Relaxed structures: Si0.84375Ge0.15625/Si0.5625Ge0.4375 on Si0.75Ge0.25(110)

Each layer is strained to the substrate's lattice, and an alloy is one quasirandom cell.

A superlattice of the two layers (Ge38Si90), relaxed in r2SCAN:
128
Lattice="7.7584 0 0 0 10.972 0 0 0 31.0675" pbc="T T T"
Si 0.027 0.028 0.959
Si 3.851 0.009 0.992
Si 1.936 4.117 0.965
Ge 5.822 4.122 0.975
Si 0.028 5.486 0.994
Si 3.851 5.482 0.993
Si 1.934 9.615 0.986
Ge 5.823 9.618 0.965
Si 0.01 1.406 2.867
Si 3.867 1.378 2.902
Si 5.814 2.724 2.919
Si 1.943 2.756 2.891
Si 3.869 6.844 2.903
Si 0.011 6.858 2.9
Si 1.942 8.221 2.896
Si 5.817 8.176 2.876
Ge 0.03 0.012 4.811
Si 1.935 4.127 4.815
Si 5.823 4.122 4.819
Si 0.003 5.487 4.819
Si 3.876 5.478 4.828
Si 1.961 9.576 4.818
Ge 5.796 9.572 4.809
Si 3.85 10.961 4.797
Ge 3.868 1.381 6.741
Si 5.84 2.747 6.728
Si 1.917 2.779 6.746
Si 0.011 6.855 6.746
Si 3.869 6.85 6.749
Si 1.943 8.228 6.748
Si 5.816 8.182 6.749
Si 0.01 1.399 6.762
Si 0.025 0.021 8.672
Si 1.938 4.129 8.675
Ge 5.82 4.127 8.681
Si 0.028 5.506 8.679
Si 3.851 5.497 8.669
Si 1.936 9.602 8.674
Ge 5.822 9.6 8.674
Si 3.855 10.97 8.692
Si 0.011 1.399 10.581
Si 3.867 1.376 10.598
Si 5.815 2.724 10.625
Si 1.942 2.756 10.594
Si 3.868 6.85 10.589
Si 0.012 6.859 10.602
Si 1.941 8.226 10.596
Si 5.818 8.178 10.595
Ge 0.031 0.012 12.53
Si 1.934 4.123 12.518
Si 5.824 4.125 12.525
Si 0.004 5.482 12.515
Si 3.875 5.478 12.509
Si 1.96 9.575 12.522
Ge 5.797 9.578 12.525
Si 3.851 10.966 12.499
Ge 3.874 1.404 14.427
Si 5.849 2.763 14.447
Si 0.004 6.839 14.448
Si 3.875 6.856 14.42
Si 1.937 8.213 14.445
Si 0.005 1.4 14.478
Si 1.909 2.775 14.451
Si 5.822 8.175 14.454
Si 0.019 0.02 16.389
Si 1.906 4.118 16.376
Si 5.852 4.086 16.385
Ge 3.886 5.452 16.352
Si 7.751 5.48 16.385
Si 1.905 9.6 16.353
Ge 5.858 9.565 16.396
Ge 3.861 10.961 16.409
Si 7.742 1.342 18.342
Si 3.897 1.398 18.329
Ge 1.923 2.747 18.343
Si 5.837 2.72 18.309
Si 7.741 6.806 18.334
Ge 3.896 6.87 18.326
Ge 1.889 8.236 18.311
Si 5.866 8.203 18.356
Ge 3.889 0.032 20.278
Si 7.75 0.058 20.315
Si 1.902 4.103 20.32
Ge 5.857 4.076 20.294
Si 0.021 5.485 20.278
Ge 3.855 5.462 20.301
Ge 1.901 9.618 20.319
Ge 5.86 9.586 20.305
Si 0.002 1.375 22.27
Ge 3.876 1.428 22.269
Si 5.862 2.747 22.285
Si 1.895 2.773 22.263
Ge 0.004 6.835 22.263
Ge 3.875 6.893 22.264
Si 5.836 8.23 22.261
Si 1.922 8.259 22.285
Si 0.021 0.028 24.21
Ge 3.858 0 24.241
Si 1.903 4.106 24.201
Si 5.856 4.08 24.214
Ge 3.885 5.436 24.212
Si 7.752 5.462 24.235
Si 1.902 9.612 24.199
Ge 5.859 9.583 24.22
Si 5.835 2.72 26.137
Ge 1.891 8.23 26.146
Si 7.742 1.348 26.162
Si 3.897 1.401 26.167
Ge 1.924 2.748 26.175
Si 7.741 6.805 26.167
Ge 3.897 6.863 26.177
Si 5.864 8.202 26.172
Ge 3.889 0.028 28.109
Si 7.75 0.057 28.131
Ge 5.857 4.073 28.123
Si 0.02 5.49 28.115
Ge 1.902 9.619 28.149
Ge 5.859 9.581 28.124
Si 1.904 4.107 28.151
Ge 3.858 5.463 28.157
Si 0.008 1.375 30.088
Ge 3.87 1.404 30.116
Si 5.853 2.73 30.1
Si 1.903 2.776 30.092
Ge 0.01 6.852 30.094
Ge 3.87 6.887 30.131
Si 5.829 8.237 30.09
Si 1.93 8.273 30.121
